Relaxed structures: P21/c Ag2SiS3(001) on Pn-3m SiC2N4(100)

1 cell of Ag2SiS3(001) on 1 of SiC2N4(100), with [100] along [010]; the film is strained by +0.8% and +0.4% in the plane and −0.8% along its normal. The learned potential PET-MAD placed the film on the substrate, for up to three pairs of terminations. DFT then relaxed up to 6 Å on each side of the interface, with the rest of the substrate held and the rest of the film rigid, and the same atoms of each slab alone.

The interface (16 Ag, 12 C, 24 N, 24 S and 14 Si atoms), relaxed in r2SCAN+rVV10:
90
Lattice="6.6394 0 0 0 6.6394 0 0 0 56" pbc="T T F"
N 6.25 0.354 7.454
C 5.962 1.147 8.265
N 5.722 2.094 9.134
Si 4.474 2.384 10.085
N 3.151 1.415 10.315
C 2.099 1.264 10.907
N 4.364 3.817 10.943
C 5.108 4.778 11.088
N 5.747 5.762 11.272
N 1.057 1.089 11.463
Si 0.055 0.045 12.344
N 5.674 0.966 13.273
N 0.966 5.674 13.273
C 4.98 1.66 13.967
C 1.66 4.98 13.967
N 4.286 2.354 14.661
N 2.354 4.286 14.661
Si 3.32 3.32 15.627
N 2.354 2.354 16.593
N 4.286 4.286 16.593
C 1.66 1.66 17.287
C 4.98 4.98 17.287
N 0.966 0.966 17.981
N 5.674 5.674 17.981
Si 0 0 18.947
N 5.674 0.966 19.912
N 0.966 5.674 19.912
C 4.98 1.66 20.607
C 1.66 4.98 20.607
N 4.286 2.354 21.3
N 2.354 4.286 21.3
Si 3.233 3.231 22.259
N 2.185 2.145 23
N 4.09 4.17 23.369
C 1.871 1.226 23.702
C 4.913 4.905 23.826
N 5.707 5.724 24.268
N 1.528 0.285 24.376
Si 0.65 5.599 24.799
N 1.157 4.14 25.178
C 2.131 3.478 25.665
N 3.01 2.79 26.032
Ag 4.672 4.301 27.315
S 3.098 6.131 27.494
S 6.223 2.425 27.686
Ag 3.819 1.748 28.289
S 0.107 5.606 29.121
Si 2.278 5.504 29.324
Si 0.213 3.433 29.407
S 2.372 3.353 29.678
Ag 5.343 0.426 30.638
S 2.925 6.499 31.052
S 5.885 2.837 31.174
Ag 1.211 1.392 32.224
Ag 4.423 4.699 32.249
S 6.37 6.176 33.325
S 2.697 3.19 33.392
Ag 0.285 3.778 33.866
S 3.213 0.045 34.828
Si 5.369 0.138 35.069
Si 3.341 2.204 35.12
S 5.497 2.297 35.357
Ag 1.785 5.208 36.319
S 6.014 5.793 36.796
S 2.343 2.81 36.864
Ag 4.289 4.28 37.943
Ag 0.862 0.949 37.972
S 2.806 6.126 39.045
S 5.771 2.474 39.103
Ag 3.366 1.895 39.58
S 6.302 5.629 40.547
Si 6.393 3.477 40.83
Si 1.827 5.502 40.794
S 1.916 3.349 41.077
Ag 4.851 0.436 42.045
S 2.444 6.501 42.525
S 5.409 2.849 42.576
Ag 0.72 1.392 43.66
Ag 3.932 4.699 43.685
S 5.891 6.189 44.762
S 2.221 3.178 44.865
Ag 6.432 3.777 45.149
S 2.797 0.048 46.316
Si 4.947 0.176 46.534
Si 2.887 2.207 46.608
S 5.05 2.349 46.723
Ag 1.19 5.006 47.512
S 5.606 5.892 48.297
S 2.107 2.857 48.437
Ag 0.476 1.121 48.502

The strained slab of P21/c Ag2SiS3(001) alone (16 Ag, 24 S and 8 Si atoms), relaxed in r2SCAN+rVV10:
48
Lattice="6.6394 0 0 0 6.6394 0 0 0 34.56" pbc="T T F"
Ag 4.756 4.448 6.708
S 3.152 6.216 6.808
S 6.284 2.579 6.94
Ag 4.03 1.745 7.715
S 0.187 5.694 8.503
Si 2.359 5.569 8.636
Si 0.281 3.519 8.704
S 2.439 3.406 8.933
Ag 5.441 0.465 10.063
S 3.014 6.534 10.386
S 5.976 2.889 10.479
Ag 1.305 1.427 11.548
Ag 4.517 4.735 11.572
S 6.464 6.211 12.648
S 2.791 3.226 12.715
Ag 0.379 3.813 13.189
S 3.307 0.081 14.151
Si 5.463 0.174 14.392
Si 3.434 2.239 14.444
S 5.591 2.332 14.68
Ag 1.879 5.244 15.642
S 6.108 5.829 16.119
S 2.437 2.846 16.187
Ag 0.956 0.984 17.295
Ag 4.383 4.316 17.266
S 5.865 2.51 18.426
S 2.9 6.162 18.368
Ag 3.459 1.931 18.903
S 6.396 5.665 19.87
Si 1.92 5.538 20.118
Si 6.487 3.512 20.154
S 2.01 3.385 20.4
Ag 4.945 0.471 21.368
S 2.538 6.537 21.848
S 5.503 2.885 21.899
Ag 0.814 1.427 22.983
Ag 4.025 4.735 23.008
S 5.985 6.225 24.085
S 2.315 3.214 24.188
Ag 6.526 3.813 24.473
S 2.891 0.084 25.639
Si 5.041 0.212 25.857
Si 2.981 2.242 25.931
S 5.144 2.385 26.046
Ag 1.283 5.042 26.835
S 5.7 5.927 27.621
Ag 0.57 1.156 27.825
S 2.201 2.893 27.76

The interface (16 Ag, 12 C, 24 N, 24 S and 14 Si atoms), relaxed in r2SCAN+rVV10:
90
Lattice="6.6394 0 0 0 6.6394 0 0 0 56" pbc="T T F"
N 6.25 0.354 7.448
C 5.962 1.147 8.259
N 5.722 2.094 9.128
Si 4.474 2.384 10.078
N 3.151 1.415 10.309
C 2.099 1.264 10.901
N 4.364 3.817 10.937
C 5.108 4.778 11.082
N 5.747 5.762 11.266
N 1.057 1.089 11.457
Si 0.055 0.045 12.338
N 5.674 0.966 13.267
N 0.966 5.674 13.267
C 4.98 1.66 13.961
C 1.66 4.98 13.961
N 4.286 2.354 14.655
N 2.354 4.286 14.655
Si 3.32 3.32 15.621
N 2.354 2.354 16.587
N 4.286 4.286 16.587
C 1.66 1.66 17.281
C 4.98 4.98 17.281
N 0.966 0.966 17.975
N 5.674 5.674 17.975
Si 0 0 18.941
N 5.674 0.966 19.906
N 0.966 5.674 19.906
C 4.98 1.66 20.6
C 1.66 4.98 20.6
N 4.286 2.354 21.294
N 2.354 4.286 21.294
Si 3.434 3.432 22.248
N 4.544 4.495 22.936
N 2.523 2.601 23.404
C 5.468 4.813 23.631
C 1.771 1.789 23.852
N 0.939 1.004 24.29
N 6.42 5.153 24.291
Si 1.079 6.043 24.768
N 2.551 5.551 25.119
C 3.245 4.606 25.613
N 3.961 3.753 25.988
Ag 2.446 2.109 27.248
S 0.611 3.677 27.481
S 4.322 0.537 27.566
Ag 4.996 2.93 28.228
S 1.167 0.037 29.063
Si 1.269 4.512 29.294
Si 3.348 6.569 29.312
S 3.419 4.408 29.617
Ag 6.355 1.45 30.577
S 0.271 3.866 31.03
S 3.946 0.884 31.076
Ag 2.214 2.4 32.168
Ag 5.426 5.707 32.192
S 0.734 0.544 33.268
S 3.7 4.198 33.335
Ag 1.288 4.786 33.81
S 4.216 1.054 34.771
Si 6.372 1.147 35.012
Si 4.343 3.212 35.064
S 6.5 3.305 35.3
Ag 2.788 6.216 36.263
S 0.378 0.162 36.74
S 3.346 3.819 36.808
Ag 1.865 1.957 37.916
Ag 5.292 5.289 37.886
S 3.809 0.495 38.989
S 0.135 3.482 39.047
Ag 4.368 2.903 39.524
S 0.665 6.638 40.49
Si 2.829 6.511 40.738
Si 0.756 4.485 40.774
S 2.918 4.357 41.021
Ag 5.854 1.444 41.988
S 3.447 0.87 42.469
S 6.411 3.857 42.52
Ag 1.723 2.4 43.604
Ag 4.934 5.707 43.628
S 0.236 0.563 44.764
S 3.22 4.197 44.755
Ag 0.806 4.787 45.095
S 3.754 1.112 46.275
Si 5.91 1.218 46.517
Si 3.864 3.264 46.522
S 6.044 3.375 46.665
Ag 2.102 6.109 47.472
S 6.594 0.416 48.325
S 2.99 3.905 48.318
Ag 4.855 5.432 48.456

The strained slab of P21/c Ag2SiS3(001) alone (16 Ag, 24 S and 8 Si atoms), relaxed in r2SCAN+rVV10:
48
Lattice="6.6394 0 0 0 6.6394 0 0 0 34.56" pbc="T T F"
Ag 2.295 2.002 6.699
S 4.155 0.454 6.869
S 0.52 3.592 6.868
Ag 4.987 2.69 7.708
S 1.077 6.574 8.509
Si 1.203 4.408 8.672
Si 3.259 6.481 8.664
S 3.366 4.32 8.926
Ag 6.327 1.343 10.064
S 3.902 0.779 10.429
S 0.242 3.762 10.436
Ag 2.187 2.294 11.55
Ag 5.399 5.601 11.574
S 0.707 0.438 12.65
S 3.673 4.092 12.717
Ag 1.261 4.679 13.192
S 4.189 0.947 14.153
Si 6.345 1.04 14.394
Si 4.317 3.106 14.446
S 6.473 3.198 14.682
Ag 2.761 6.11 15.645
S 0.351 0.055 16.122
S 3.319 3.712 16.19
Ag 1.838 1.85 17.298
Ag 5.265 5.182 17.268
S 3.782 0.389 18.371
S 0.108 3.376 18.429
Ag 4.341 2.797 18.906
S 0.639 6.531 19.872
Si 2.803 6.404 20.12
Si 0.729 4.379 20.156
S 2.892 4.251 20.403
Ag 5.827 1.337 21.37
S 3.42 0.764 21.851
S 6.385 3.751 21.902
Ag 1.696 2.294 22.986
Ag 4.908 5.601 23.01
S 0.21 0.457 24.146
S 3.194 4.091 24.137
Ag 0.779 4.681 24.477
S 3.727 1.006 25.657
Si 5.883 1.111 25.899
Si 3.837 3.158 25.904
S 6.017 3.268 26.047
Ag 2.075 6.003 26.854
S 6.567 0.31 27.707
S 2.964 3.798 27.7
Ag 4.828 5.325 27.838
